Relaxed structures: Ca2Al2Se5

In Ca2Al2Se5, every Al atom was replaced by Ga or In. Each began in the structure of Ca2Al2Se5, and the atoms and the lattice relaxed within its symmetry.

Ca2Al2Se5 (P-3m1), relaxed in optPBE-vdW (VASP):
{"group": "P-3m1", "cell": {"a": 4.06, "c": 16.911}, "sites": [["Al", "2d", "1/3", "2/3", 0.6601], ["Ca", "2d", "1/3", "2/3", 0.105], ["Se", "1a", 0, 0, 0], ["Se", "2d", "1/3", "2/3", 0.4001], ["Se", "2d", "1/3", "2/3", 0.7966]]}

Ca2Ga2Se5 (P-3m1), relaxed in rev-vdW-DF2 (VASP):
{"group": "P-3m1", "cell": {"a": 4.046, "c": 16.649}, "sites": [["Ca", "2d", "1/3", "2/3", 0.1054], ["Ga", "2d", "1/3", "2/3", 0.657], ["Se", "1a", 0, 0, 0], ["Se", "2d", "1/3", "2/3", 0.4059], ["Se", "2d", "1/3", "2/3", 0.7969]]}

Ca2Ga2Se5 (P-3m1), relaxed in r2SCAN+D3(BJ) (VASP):
{"group": "P-3m1", "cell": {"a": 4.014, "c": 16.63}, "sites": [["Ca", "2d", "1/3", "2/3", 0.1057], ["Ga", "2d", "1/3", "2/3", 0.6573], ["Se", "1a", 0, 0, 0], ["Se", "2d", "1/3", "2/3", 0.404], ["Se", "2d", "1/3", "2/3", 0.7955]]}

Ca2Ga2Se5 (P-3m1), relaxed in optPBE-vdW (VASP):
{"group": "P-3m1", "cell": {"a": 4.094, "c": 16.885}, "sites": [["Ca", "2d", "1/3", "2/3", 0.1048], ["Ga", "2d", "1/3", "2/3", 0.6595], ["Se", "1a", 0, 0, 0], ["Se", "2d", "1/3", "2/3", 0.4028], ["Se", "2d", "1/3", "2/3", 0.7986]]}

Ca2In2Se5 (P-3m1), relaxed in rev-vdW-DF2 (VASP):
{"group": "P-3m1", "cell": {"a": 4.201, "c": 16.94}, "sites": [["Ca", "2d", "1/3", "2/3", 0.1011], ["In", "2d", "1/3", "2/3", 0.6593], ["Se", "1a", 0, 0, 0], ["Se", "2d", "1/3", "2/3", 0.4104], ["Se", "2d", "1/3", "2/3", 0.8075]]}

Ca2In2Se5 (P-3m1), relaxed in r2SCAN+D3(BJ) (VASP):
{"group": "P-3m1", "cell": {"a": 4.176, "c": 16.921}, "sites": [["Ca", "2d", "1/3", "2/3", 0.1014], ["In", "2d", "1/3", "2/3", 0.6593], ["Se", "1a", 0, 0, 0], ["Se", "2d", "1/3", "2/3", 0.4084], ["Se", "2d", "1/3", "2/3", 0.8061]]}

Ca2In2Se5 (P-3m1), relaxed in LDA (GPAW):
{"group": "P-3m1", "cell": {"a": 4.113, "c": 16.533}, "sites": [["Ca", "2d", "1/3", "2/3", 0.1016], ["In", "2d", "1/3", "2/3", 0.6569], ["Se", "1a", 0, 0, 0], ["Se", "2d", "1/3", "2/3", 0.4129], ["Se", "2d", "1/3", "2/3", 0.806]]}

Ca2In2Se5 (P-3m1), relaxed in optPBE-vdW (VASP):
{"group": "P-3m1", "cell": {"a": 4.247, "c": 17.188}, "sites": [["Ca", "2d", "1/3", "2/3", 0.1006], ["In", "2d", "1/3", "2/3", 0.6615], ["Se", "1a", 0, 0, 0], ["Se", "2d", "1/3", "2/3", 0.4074], ["Se", "2d", "1/3", "2/3", 0.8088]]}

Ca2Ga2Se5 (P-3m1), held on the lattice of Ca2Al2Se5, relaxed in HSE06+D3 (VASP):
{"group": "P-3m1", "cell": {"a": 4.006, "c": 16.838}, "sites": [["Ca", "2d", "1/3", "2/3", 0.1049], ["Ga", "2d", "1/3", "2/3", 0.6607], ["Se", "1a", 0, 0, 0], ["Se", "2d", "1/3", "2/3", 0.3999], ["Se", "2d", "1/3", "2/3", 0.7972]]}

Ca2Ga2Se5 (P-3m1), held on the lattice of Ca2Al2Se5, relaxed in rev-vdW-DF2 (VASP):
{"group": "P-3m1", "cell": {"a": 4.022, "c": 16.678}, "sites": [["Ca", "2d", "1/3", "2/3", 0.1055], ["Ga", "2d", "1/3", "2/3", 0.6568], ["Se", "1a", 0, 0, 0], ["Se", "2d", "1/3", "2/3", 0.4064], ["Se", "2d", "1/3", "2/3", 0.7963]]}

Ca2Ga2Se5 (P-3m1), held on the lattice of Ca2Al2Se5, relaxed in r2SCAN+D3(BJ) (VASP):
{"group": "P-3m1", "cell": {"a": 3.999, "c": 16.656}, "sites": [["Ca", "2d", "1/3", "2/3", 0.1058], ["Ga", "2d", "1/3", "2/3", 0.6571], ["Se", "1a", 0, 0, 0], ["Se", "2d", "1/3", "2/3", 0.4044], ["Se", "2d", "1/3", "2/3", 0.795]]}

Ca2Ga2Se5 (P-3m1), held on the lattice of Ca2Al2Se5, relaxed in optPBE-vdW (VASP):
{"group": "P-3m1", "cell": {"a": 4.06, "c": 16.913}, "sites": [["Ca", "2d", "1/3", "2/3", 0.105], ["Ga", "2d", "1/3", "2/3", 0.6591], ["Se", "1a", 0, 0, 0], ["Se", "2d", "1/3", "2/3", 0.4037], ["Se", "2d", "1/3", "2/3", 0.7977]]}
